Relaxed structures: amorphous SiO2/HfO2 with an oxide layer of 50% Th and 50% Ti

Each slab has the added oxide between SiO2 below and HfO2 above. Learned potentials melted, quenched and relaxed it. DFT then relaxed only its middle, for up to 12 steps.

A slab (Hf24O112Si24Th4Ti4), relaxed in r2SCAN:
168
Lattice="10.5 0 0 0 10.5 0 0 0 29" pbc="T T F"
O 0.84 8.941 5.043
O 9.098 7.178 5.285
O 3.725 9.862 5.306
O 5.346 7.885 5.362
O 8.989 4.465 5.548
O 6.382 10.398 5.497
O 1.665 0.791 5.61
O 8.192 1.866 5.703
O 4.191 5.452 5.738
Si 2.143 9.735 5.747
O 2.261 3.598 5.774
O 6.791 5.821 5.763
Si 9.937 8.491 5.822
Si 5.168 9.394 5.93
O 8.937 9.77 5.912
Si 8.383 5.905 6.032
Si 7.77 0.373 6.211
Si 5.375 6.476 6.161
Si 1.586 2.216 6.372
Si 9.028 3.075 6.399
O 0.037 2.566 6.578
Si 2.922 4.879 6.566
O 1.899 6.135 6.805
O 2.336 8.826 7.108
O 10.449 7.977 7.277
Si 1.474 7.513 7.585
O 5.347 9.317 7.558
O 8.534 5.994 7.657
O 7.542 0.557 7.806
O 2.355 1.893 7.758
O 5.153 6.781 7.758
O 8.458 3.424 7.897
O 3.437 4.273 7.997
Si 5.214 8.133 8.673
Si 2.932 2.97 8.812
Si 8.52 4.809 8.768
O 1.374 7.433 9.217
Si 7.258 0.763 9.377
O 7.001 4.911 9.358
O 6.696 8.15 9.444
O 5.729 0.309 9.702
O 1.675 3.509 9.716
O 3.97 2.242 9.799
O 9.733 4.587 9.801
O 9.232 7.653 9.821
O 4.099 8.369 9.765
O 10.179 1.894 10.104
O 7.299 2.239 10.114
O 0.345 9.807 10.052
Si 0.254 8.178 10.153
O 8.38 10.466 10.24
Si 0.215 3.402 10.408
Si 7.803 7.846 10.599
Si 4.633 1.044 10.659
Si 6.328 5.332 10.738
Si 9.889 0.434 10.753
O 4.798 5.825 10.758
O 7.271 6.478 11.327
Si 4.259 8.876 11.311
O 3.648 10.401 11.265
Si 6.82 2.493 11.647
O 0.475 7.866 11.738
O 6.515 4.095 11.793
O 5.438 1.702 11.905
O 5.764 8.912 11.897
O 0.214 3.646 12.007
O 8.377 8.494 12.043
O 2.699 5.136 12.072
Si 3.908 6.181 12.106
O 3.374 7.756 12.106
O 10.024 0.502 12.367
Si 9.679 7.644 12.733
O 7.902 2.27 12.809
O 9.465 6.075 12.875
Ti 1.456 4.425 13.175
O 4.855 6.038 13.397
Ti 6.692 8.841 13.599
Th 8.034 4.64 13.845
Hf 9.112 1.095 14.073
O 2.095 3.041 14.148
O 10.003 8.418 14.109
O 7.414 7.305 14.279
O 1.246 5.703 14.39
O 7.725 10.211 14.368
O 5.162 8.651 14.507
Th 1.617 9.063 14.819
O 2.847 0.419 14.978
O 9.185 2.863 15.104
Ti 4.747 6.885 15.068
O 6.459 4.427 15.219
O 0.341 0.671 15.301
O 3.009 7.427 15.433
Ti 1.882 1.794 15.494
O 9.011 5.409 15.721
O 4.036 5.147 16.036
Hf 2.169 5.549 16.193
Th 8.678 7.535 16.203
O 5.869 6.95 16.508
O 0.427 8.184 16.45
O 1.062 3.922 16.601
Hf 9.618 3.93 17.016
Hf 5.967 4.527 17.125
O 2.227 1.726 17.368
O 4.937 2.991 17.715
O 7.641 3.345 17.651
O 9.937 6.316 17.908
O 7.461 8.784 17.868
O 2.142 6.439 18.01
O 7.445 5.958 18.084
O 2.056 9.498 18.084
O 9.809 1.988 18.152
Hf 0.794 0.701 18.33
Hf 6.036 7.395 18.469
Hf 0.66 7.863 18.526
O 9.981 9.695 18.497
O 4.91 5.567 18.77
O 9.68 4.185 19.248
Th 3.606 2.535 19.273
O 4.405 8.011 19.417
O 4.506 0.554 19.514
Hf 8.262 2.681 19.469
Hf 8.364 9.361 19.628
Hf 8.72 5.891 19.652
Hf 3.236 6.143 19.666
Hf 3.271 9.602 19.699
O 7.66 0.754 20.02
O 9.694 7.722 19.972
O 1.803 0.814 20.056
O 2.398 4.363 20.07
O 7.281 4.297 20.206
O 7.145 7.714 20.171
O 1.959 7.803 20.185
O 3.221 2.535 21.796
O 8.47 2.546 21.787
O 3.223 6.041 21.794
O 8.473 6.032 21.787
O 3.22 9.537 21.795
O 8.468 9.534 21.787
O 0.696 2.539 21.982
O 5.944 2.539 21.982
O 0.699 6.04 21.986
O 5.947 6.038 21.98
O 0.693 9.539 21.981
O 5.942 9.539 21.983
Hf 1.813 0.789 22.277
Hf 7.059 0.789 22.27
Hf 1.816 4.289 22.278
Hf 7.067 4.288 22.273
Hf 1.815 7.79 22.279
Hf 7.062 7.789 22.269
Hf 4.481 2.537 23.378
Hf 9.728 2.538 23.371
Hf 4.483 6.037 23.376
Hf 9.728 6.036 23.373
Hf 4.478 9.537 23.378
Hf 9.726 9.537 23.37
O 3.187 0.787 23.749
O 8.436 0.79 23.735
O 3.192 4.29 23.748
O 8.439 4.29 23.748
O 8.438 7.786 23.739
O 0.376 0.788 23.799
O 5.629 0.788 23.802
O 0.381 4.287 23.801
O 5.634 4.288 23.8
O 0.378 7.79 23.803
O 3.189 7.79 23.751
O 5.632 7.787 23.799

A slab (Hf24O112Si24Th4Ti4), relaxed in r2SCAN:
168
Lattice="10.5 0 0 0 10.5 0 0 0 29" pbc="T T F"
O 9.739 0.756 5.067
O 1.187 9.284 5.197
O 9.006 8.667 5.395
O 8.738 3.546 5.494
O 8.251 6.157 5.479
Si 10.173 9.781 5.653
O 3.973 8.956 5.796
O 6.047 0.08 5.912
O 2.245 6.961 5.854
Si 9.345 2.083 5.978
O 5.645 2.652 6.003
O 3.972 4.904 6.003
O 6.487 8.022 6.065
Si 2.411 8.58 6.069
Si 8.047 7.609 6.192
Si 8.325 4.835 6.415
O 3.032 2.526 6.521
Si 5.438 9.182 6.471
O 0.265 2.458 6.644
Si 4.377 3.445 6.635
Si 6.451 1.424 6.716
O 8.058 1.578 6.838
Si 2.793 5.747 6.782
Si 1.647 2.975 7.276
O 1.712 4.614 7.254
O 6.914 4.845 7.262
O 10.213 9.863 7.274
O 9.506 5.06 7.528
O 2.159 9.079 7.604
O 8.411 7.379 7.801
O 3.34 6.514 8.095
O 5.422 9.258 8.114
O 5.941 1.275 8.248
O 4.755 3.789 8.195
O 0.404 7.352 8.198
Si 0.667 8.96 8.218
Si 9.608 6.411 8.426
Si 6.05 4.673 8.643
O 1.731 2.239 8.705
O 9.737 0.999 9.089
Si 5.998 10.39 9.072
O 5.601 6.073 9.274
O 7.554 10.026 9.274
Si 0.366 2.038 9.636
O 7.126 3.984 9.613
Si 4.005 6.229 9.555
O 0.858 9.488 9.822
O 9.916 3.363 9.851
O 9.303 6.166 9.975
Si 8.575 0.46 10.083
Si 8.368 3.339 10.403
O 3.606 4.886 10.419
O 5.265 0.031 10.473
O 3.731 7.495 10.486
O 7.87 1.814 10.684
O 0.838 1.391 11.025
O 4.12 2.346 11.052
Si 1.267 10.312 11.234
O 8.998 10.135 11.359
O 2.888 10.465 11.416
Si 4.273 0.791 11.493
Si 3.714 3.797 11.626
O 8.332 4.054 11.84
Th 8.298 6.511 11.943
Si 3.385 7.628 12.052
O 6.107 6.4 12.244
O 1.829 7.938 12.167
O 2.297 3.712 12.377
O 4.428 8.651 12.72
O 4.931 4.149 12.769
O 0.657 10.005 12.75
O 3.553 6.264 12.945
O 9.615 7.956 12.854
O 5.055 0.793 12.95
Si 5.069 5.764 13.281
Hf 9.091 9.992 13.32
O 7.238 9.141 13.399
Ti 0.853 8.087 13.721
Ti 5.554 9.628 13.681
Th 7.303 3.209 13.759
Ti 1.372 4.436 13.789
O 8.215 5.332 13.881
O 0.558 6.078 13.862
O 8.487 1.256 14.26
O 10.467 3.554 14.402
O 5.463 5.952 14.821
O 2.122 8.657 14.977
O 9.979 9.094 14.975
O 2.401 4.311 15.316
O 5.169 9.191 15.4
Hf 9.486 5.241 15.457
O 3.395 1.161 15.749
O 5.646 3.132 15.675
O 8.194 3.622 15.689
O 8.275 6.744 16.174
Hf 3.606 2.978 16.321
O 0.434 6.499 16.346
Hf 3.22 9.703 16.252
Th 9.41 1.896 16.563
Th 5.984 7.169 16.703
Hf 9.521 8.303 16.726
Ti 1.682 5.29 17.099
Si 6.346 3.195 17.195
O 10.366 4.03 17.17
O 3.504 5.543 17.329
O 9.73 10.314 17.327
O 7.398 2.023 17.526
O 7.641 8.717 17.628
O 6.887 4.67 17.699
O 4.184 8.482 17.654
O 2.051 10.345 17.699
O 2.272 3.476 17.851
O 4.868 3.075 17.979
O 0.336 8.244 18.255
O 0.06 1.742 18.802
O 0.975 5.686 18.879
Hf 0.536 10.277 18.915
O 6.352 6.887 19.02
Hf 3.815 4.559 19.24
Hf 0.472 3.612 19.31
Hf 7.4 5.178 19.586
Hf 7.497 8.508 19.618
O 3.554 6.469 19.681
O 8.799 6.79 19.723
Hf 3.887 8.329 19.671
Hf 0.208 7.235 19.906
O 9.168 4.198 20.069
O 2.031 9.106 20.128
O 5.687 9.257 20.148
O 9.368 9.326 20.133
O 5.659 4.432 20.182
O 2.221 3.933 20.27
O 0.418 2.784 21.829
O 3.943 2.785 21.832
O 7.431 2.782 21.835
O 0.433 8.035 21.827
O 3.953 8.036 21.825
O 7.442 8.034 21.83
O 0.433 0.062 22.02
O 3.938 0.064 22.018
O 7.436 0.064 22.027
O 0.435 5.31 22.027
O 3.941 5.311 22.028
O 7.436 5.313 22.033
Hf 2.185 4.204 22.312
Hf 5.688 4.198 22.321
Hf 9.182 4.198 22.318
Hf 5.689 9.449 22.308
Hf 9.184 9.448 22.311
Hf 2.187 9.453 22.305
Hf 0.43 1.536 23.412
Hf 3.935 1.534 23.413
Hf 7.433 1.535 23.42
Hf 0.439 6.787 23.413
Hf 3.943 6.789 23.412
Hf 7.441 6.789 23.419
O 2.183 0.394 23.83
O 5.68 0.389 23.836
O 9.185 0.389 23.838
O 2.177 2.834 23.779
O 5.682 2.832 23.797
O 9.176 2.832 23.796
O 2.189 5.647 23.836
O 5.688 5.644 23.844
O 9.192 5.642 23.842
O 2.194 8.087 23.776
O 5.693 8.086 23.788
O 9.189 8.085 23.79

A slab (Hf24O112Si24Th4Ti4), relaxed in r2SCAN:
168
Lattice="10.5 0 0 0 10.5 0 0 0 29" pbc="T T F"
O 8.508 2.124 5.204
O 8 7.351 5.215
O 0.157 7.94 5.171
O 2.84 7.321 5.254
O 0.565 1.267 5.358
O 5.884 2.443 5.443
O 5.411 6.386 5.419
O 2.162 9.77 5.368
O 3.276 1.653 5.574
O 7.429 4.682 5.572
O 9.048 9.944 5.569
Si 9.534 1 5.837
Si 1.643 8.293 5.751
Si 9.2 8.319 5.821
Si 7.337 3.072 5.877
Si 6.974 6.236 5.89
Si 1.981 0.748 5.983
Si 3.934 6.487 6.113
O 3.195 5.057 6.338
Si 4.66 1.943 6.393
O 4.979 0.571 7.209
O 1.437 8.235 7.348
O 9.583 1.3 7.44
O 9.196 7.953 7.423
O 7.467 2.858 7.485
O 4.41 3.12 7.482
O 7.012 6.582 7.492
O 1.915 0.639 7.629
Si 3.121 4.091 7.626
O 4.149 7.168 7.555
O 1.792 3.168 7.758
O 7.395 0.229 8.055
Si 8.22 1.629 8.243
Si 2.454 7.446 8.431
Si 5.835 0.018 8.462
Si 8.152 7.243 8.452
Si 1.863 1.843 8.72
O 5.383 9.021 8.769
O 3.4 4.968 8.949
O 1.308 6.343 8.965
O 9.111 6.123 9.117
O 3.2 2.014 9.643
O 5.625 0.988 9.739
O 8.589 2.12 9.72
O 7.442 7.997 9.71
O 0.674 1.622 9.777
Si 0.025 5.712 9.781
O 5.471 6.338 9.834
O 2.965 8.216 9.772
O 10.459 4.076 9.86
Si 5.818 7.908 9.861
O 5.369 3.659 9.978
Si 4.538 5.04 10.097
Si 4.704 2.196 10.275
Si 10.014 2.6 10.341
O 0.042 6.154 11.327
O 5.155 8.43 11.295
Si 3.443 8.753 11.266
O 3.804 5.196 11.512
O 3.154 10.3 11.517
O 4.609 2.152 11.87
O 9.809 2.304 11.917
O 1.778 3.356 12.404
O 2.813 7.906 12.462
Ti 2.702 4.751 12.908
Th 2.96 1.457 13.017
O 8.213 6.809 13.032
Hf 9.944 5.859 13.172
Ti 9.326 2.089 13.639
O 9.073 4.078 13.634
O 7.564 1.587 13.694
O 1.502 5.96 13.681
Th 6.391 7.773 13.655
O 0.054 0.613 13.928
O 4.544 6.332 14.034
O 3.575 3.747 14.232
O 4.897 1.165 14.382
Hf 2.792 7.673 14.442
O 4.686 8.94 14.351
O 2.392 10.091 14.525
Si 6.329 1.806 14.745
O 0.624 8.348 14.865
Si 0.778 10 14.916
O 7.743 9.056 15.009
O 6.354 3.416 15.2
O 9.537 5.94 15.27
Hf 4.62 4.94 15.437
O 9.287 2.61 15.64
Hf 8.293 4.36 15.592
O 2.863 6.054 15.939
O 6.569 6.054 15.931
Hf 4.165 10.162 15.96
O 6.645 0.867 16.082
O 3.067 1.459 16.268
Si 7.249 9.838 16.319
O 3.216 8.47 16.38
O 0.395 10.457 16.404
Th 10.003 7.231 16.947
O 5.94 9.073 16.931
O 8.438 10.056 17.409
O 8.752 4.877 17.529
O 4.641 5.095 17.456
Th 10.146 1.593 17.631
Ti 6.345 6.749 17.703
O 1.511 3.054 17.769
Hf 2.837 6.884 17.75
O 1.256 8.255 17.906
Ti 3.062 1.74 17.989
O 0.92 5.785 18.04
O 7.976 7.567 17.983
O 4.079 0.066 18.064
O 7.81 2.446 18.126
O 5.006 2.503 18.124
O 4.75 7.456 18.383
O 1.695 0.726 18.748
Si 6.389 1.879 18.728
O 6.555 5.465 19.143
O 6.473 0.375 19.277
Hf 8.159 4.16 19.279
Hf 1.405 4.308 19.305
Hf 4.685 4.376 19.324
O 9.813 0.227 19.444
Hf 4.844 9.274 19.355
Hf 8.264 9.351 19.35
O 3.056 5.582 19.455
Hf 1.088 9.493 19.457
O 10.018 3.416 19.745
O 3.086 3.048 19.823
O 9.91 8.226 19.858
O 2.97 8.612 19.901
O 6.446 3.031 19.963
O 6.56 8.378 19.966
O 1.247 4.299 21.538
O 4.744 4.306 21.535
O 8.246 4.3 21.533
O 1.248 9.548 21.537
O 4.745 9.555 21.533
O 8.242 9.551 21.534
O 1.245 1.77 21.729
O 4.744 1.778 21.727
O 8.246 1.773 21.729
O 1.245 7.02 21.731
O 4.745 7.028 21.734
O 8.245 7.023 21.724
Hf 2.994 2.891 22.018
Hf 6.496 2.892 22.016
Hf 9.996 2.887 22.019
Hf 2.994 8.14 22.021
Hf 6.496 8.142 22.017
Hf 9.996 8.137 22.016
Hf 1.244 0.301 23.121
Hf 4.744 0.305 23.117
Hf 8.244 0.302 23.119
Hf 1.244 5.551 23.122
Hf 4.744 5.554 23.122
Hf 8.245 5.553 23.116
O 9.995 1.449 23.548
O 2.994 1.45 23.545
O 6.494 1.452 23.542
O 2.996 4.259 23.493
O 6.495 4.26 23.49
O 9.995 4.257 23.49
O 2.993 6.7 23.549
O 6.498 6.702 23.544
O 9.992 6.7 23.545
O 2.996 9.509 23.494
O 6.495 9.51 23.492
O 9.993 9.507 23.487

A slab (Hf24O112Si24Th4Ti4), relaxed in r2SCAN:
168
Lattice="10.5 0 0 0 10.5 0 0 0 30" pbc="T T F"
O 2.934 7.616 5.43
O 2.021 5.082 5.584
O 2.283 10.496 5.798
O 10.009 3.853 5.949
O 4.697 5.555 5.988
Si 3.159 6.142 6.114
O 1.854 2.555 6.204
O 7.084 4.106 6.205
Si 2.674 8.983 6.312
Si 1.091 3.98 6.382
O 6.705 0.15 6.563
Si 2.622 1.268 6.782
O 4.266 1.364 6.77
Si 8.585 3.684 6.795
O 9.384 10.019 6.759
Si 6.032 5.204 6.878
O 4.204 9.258 6.89
O 8.49 2.088 7.139
O 6.965 6.523 7.132
O 1.292 8.655 7.144
Si 5.177 0.056 7.169
Si 8.154 0.487 7.29
O 9.471 7.399 7.362
Si 10.236 8.835 7.555
O 2.877 6.383 7.701
O 1.141 4.42 7.949
O 8.774 4.814 7.976
Si 8.352 6.4 7.994
O 2.164 1.002 8.342
O 5.543 4.683 8.352
O 5.476 10.496 8.732
Si 2.068 5.465 8.765
O 8.065 0.122 8.868
O 10.241 1.365 9.029
O 10.206 9.215 9.135
O 3.233 4.539 9.481
O 8.189 6.97 9.491
Si 9.458 0.091 9.635
Si 1.238 1.464 9.594
Si 4.742 4.002 9.608
O 4.77 2.356 9.68
O 1.317 6.16 9.974
Si 5.111 0.802 10.081
O 1.253 2.77 10.512
O 1.39 0.251 10.652
O 3.933 10.4 10.76
O 2.114 8.331 10.929
O 5.458 4.49 10.993
Si 8.482 7.157 11.061
O 9.217 0.351 11.194
O 6.292 0.758 11.189
Si 1.162 7.063 11.307
Si 2.538 9.84 11.284
O 10.052 7.06 11.435
O 7.419 6.147 11.707
O 8.125 8.599 11.698
Si 1.465 2.848 12.147
Si 5.952 5.617 12.077
O 4.683 6.632 12.248
O 3.057 2.794 12.275
Si 8.857 9.849 12.393
O 0.742 4.202 12.62
Si 6.551 1.036 12.765
O 1.657 6.725 12.847
O 2.417 9.993 12.915
O 6.984 2.564 12.992
O 0.816 1.595 13.065
O 10.227 9.656 13.237
O 7.704 0.001 13.35
O 6.127 4.947 13.529
Si 1.027 0.082 13.619
O 5.19 0.861 13.644
Ti 3.458 6.626 13.639
Th 4.563 3.221 13.799
O 9.228 5.74 13.905
Ti 0.38 5.345 14.078
O 3.126 5.015 14.328
Th 8.051 3.819 14.678
O 4.138 7.706 14.876
O 3.075 2.12 15.117
O 10.447 3.828 15.082
O 1.436 10.278 15.164
O 8.321 1.782 15.316
Th 3.897 10.366 15.397
O 6.017 9.512 15.494
O 5.974 3.248 15.692
Hf 7.71 0.073 15.942
O 0.912 6.032 15.973
O 6.483 5.923 16.212
O 9.445 9.73 16.167
Th 1.772 3.38 16.378
Hf 5.664 7.724 16.569
O 0.642 1.56 16.887
Ti 0.461 10.293 16.944
O 3.805 4.525 17.072
O 4.038 8.812 17.212
O 4.302 1.082 17.259
Hf 5.852 4.392 17.266
O 1.077 8.428 17.336
Si 0.856 6.823 17.365
O 7.298 8.478 17.446
O 7.544 0.713 17.829
O 7.802 3.732 17.776
O 2.163 6.474 18.31
O 10.135 6.359 18.435
O 4.979 6.586 18.434
O 1.952 10.469 18.574
O 2.381 3.159 18.714
O 10.09 3.391 18.702
O 9.849 0.029 18.753
Hf 2.944 8.547 18.858
Hf 3.59 1.259 19.021
Ti 8.633 4.887 19.016
Hf 3.551 5.105 19.006
Hf 8.055 9.416 18.988
Hf 8.576 1.987 19.079
O 5.17 3.838 19.274
O 7.372 6.047 19.313
O 4.015 9.969 19.923
O 6.426 8.96 20.027
O 1.25 8.512 20.117
Hf 0.932 3.335 20.206
O 7.778 3.55 20.345
Hf 5.773 7.072 20.322
O 9.108 8.264 20.35
Hf 0.659 10.469 20.332
O 7.725 0.595 20.383
O 2.269 4.897 20.548
Hf 0.086 6.981 20.469
O 3.639 7.455 20.489
O 2.039 1.528 20.585
O 4.829 1.635 20.684
O 10.013 1.73 20.724
O 9.889 5.013 20.71
Hf 5.825 3.397 21.325
O 5.002 5.421 21.444
Hf 5.877 10.431 21.425
O 7.365 6.719 21.837
O 5.358 8.215 22.096
O 1.831 10.023 22.094
O 1.466 3.379 22.22
O 1.685 6.639 22.234
O 9.842 9.998 22.218
O 6.724 1.923 22.339
Hf 3.042 1.387 22.356
Hf 8.648 1.244 22.508
O 4.09 3.205 22.509
Hf 2.985 5 22.534
Hf 8.681 5.067 22.474
O 9.727 6.857 22.472
Hf 3.273 8.424 22.543
O 9.337 3.163 22.713
O 4.269 10.347 22.781
Hf 8.344 8.366 22.879
O 7.341 10.16 22.877
O 6.772 4.579 23.253
Hf 5.899 6.443 23.332
O 3.903 6.59 23.594
Hf 0.649 10.096 23.807
Hf 0.473 3.211 23.913
Hf 0.588 6.75 23.933
O 1.861 1.428 24.019
O 9.857 1.246 24.201
O 1.854 4.854 24.242
O 1.942 8.475 24.173
O 9.878 5.037 24.254
O 7.174 7.57 24.284
O 9.915 8.507 24.358

A slab (Hf24O112Si24Th4Ti4), relaxed in r2SCAN:
168
Lattice="10.5 0 0 0 10.5 0 0 0 30" pbc="T T F"
O 0.076 7.246 5.46
O 2.615 6.814 5.636
O 3.907 4.44 6.041
O 7.717 6.801 5.99
O 5.443 2.107 6.127
O 1.752 9.341 6.102
O 6.523 4.466 6.178
Si 1.427 7.761 6.212
O 3.986 0.092 6.287
O 5.176 6.732 6.279
Si 9.23 7.217 6.39
Si 3.738 6.014 6.469
O 6.92 10.473 6.472
Si 5.208 3.607 6.604
O 9.103 8.836 6.575
Si 6.545 5.991 6.746
Si 5.449 0.635 6.806
Si 2.524 10.424 7.034
Si 8.323 10.082 7.243
O 1.488 1.186 7.26
O 9.348 0.839 7.445
O 9.539 5.99 7.434
O 10.342 3.313 7.474
O 1.266 7.563 7.829
Si 0.108 1.765 7.954
O 3.376 6.123 8.054
O 5.057 3.62 8.22
Si 10.142 4.735 8.254
O 5.37 0.556 8.426
O 6.45 5.825 8.396
O 2.964 9.984 8.553
O 7.96 9.428 8.669
Si 2.001 6.512 8.825
O 1.083 5.178 8.865
Si 5.653 4.68 9.284
Si 4.172 0.146 9.431
O 9.128 4.581 9.517
O 0.273 1.829 9.569
O 8.5 7.081 9.825
Si 8.71 8.653 9.834
O 10.327 9.062 9.8
O 3.72 1.47 10.25
O 4.722 5.639 10.249
O 2.415 6.886 10.326
O 6.477 3.753 10.352
O 4.766 9.512 10.468
Si 9.001 5.76 10.633
Si 0.311 1.98 11.185
Si 3.467 6.035 11.24
O 8.566 9.204 11.408
Si 10.24 9.465 11.369
O 10.256 5.899 11.593
O 10.225 0.531 11.726
Si 3.279 1.506 11.819
O 1.769 2.012 11.833
O 2.996 4.54 11.759
O 7.843 5.411 11.766
O 9.875 3.014 11.922
Si 6.774 4.174 11.893
O 6.157 0.634 11.956
Si 5.033 9.956 12.038
O 0.631 8.592 12.331
O 3.53 0.034 12.413
O 5.483 4.711 12.654
O 3.556 6.791 12.684
O 4.115 2.459 12.822
O 7.479 3.151 12.911
Si 4.032 4.06 12.942
Th 8.008 0.984 13.039
O 5.52 8.996 13.234
Th 9.709 4.801 13.489
Si 0.255 8.297 13.891
O 9.711 7.107 14.175
O 3.639 4.546 14.406
O 1.194 5.305 14.367
Ti 2.796 6.238 14.352
O 10.03 9.702 14.355
O 9.387 1.675 14.693
O 1.609 7.864 14.659
O 6.912 0.264 14.957
Ti 5.411 9.432 15.076
O 4.027 10.461 15.208
Si 10.115 0.441 15.453
O 5.088 7.645 15.611
O 9.045 5.065 15.752
O 1.134 0.687 15.851
O 2.918 6.271 16.264
Th 0.494 6.481 16.464
Th 3.018 1.458 16.557
O 5.756 5.038 16.71
O 9.137 10.488 16.701
Ti 7.232 0.635 16.836
Hf 7.622 5.846 16.932
Ti 4.632 6.622 17.027
O 1.846 3.199 17.109
O 5.948 9.806 17.057
O 8.989 7.399 17.265
O 6.655 2.236 17.393
O 0.992 8.418 17.454
O 6.32 7.124 17.965
Hf 9.46 9.101 18.449
O 3.429 0.121 18.456
O 4.053 2.651 18.491
O 0.924 5.451 18.513
O 4.017 7.938 18.518
O 7.629 4.883 18.647
O 4.069 5.217 18.635
O 0.533 0.053 18.749
Hf 5.783 3.797 18.665
O 7.663 10.474 18.686
Hf 2.384 3.986 18.817
Hf 6.081 8.925 19.015
Hf 2.1 9.065 19.032
O 7.946 8.164 19.578
O 0.096 8.156 19.776
O 9.261 2.363 19.973
Hf 3.957 1.197 20.11
O 2.075 2.4 20.061
O 5.965 2.355 20.108
Hf 7.441 6.311 20.234
Hf 4.056 6.537 20.248
Hf 0.379 1.234 20.3
Hf 7.69 1.25 20.283
Hf 0.619 6.357 20.305
O 2.372 7.602 20.434
O 5.582 10.331 20.522
O 5.779 5.026 20.571
O 5.721 7.589 20.564
O 2.323 5.071 20.708
O 9.28 5.533 20.72
O 2.316 10.387 20.734
O 9.262 10.407 20.777
O 7.52 6.275 22.348
O 0.523 1.033 22.369
O 4.014 1.033 22.369
O 7.52 1.028 22.367
O 0.526 6.28 22.35
O 4.009 6.281 22.351
O 7.521 9.001 22.546
O 7.521 3.746 22.553
O 0.521 3.751 22.562
O 4.021 3.752 22.562
O 0.524 9.005 22.552
O 4.02 9.005 22.552
Hf 2.271 4.868 22.841
Hf 5.772 4.863 22.836
Hf 9.271 4.862 22.836
Hf 2.271 10.124 22.849
Hf 5.772 10.119 22.844
Hf 9.273 10.118 22.845
Hf 0.523 7.528 23.937
Hf 4.019 7.53 23.937
Hf 7.522 7.527 23.932
Hf 0.521 2.281 23.956
Hf 4.021 2.282 23.956
Hf 7.521 2.279 23.952
O 2.27 0.986 24.332
O 5.771 0.983 24.322
O 9.271 0.981 24.324
O 2.27 6.236 24.315
O 5.769 6.234 24.302
O 9.273 6.231 24.304
O 2.271 3.431 24.375
O 5.774 3.428 24.375
O 9.268 3.426 24.374
O 2.272 8.678 24.369
O 5.773 8.674 24.364
O 9.27 8.672 24.362
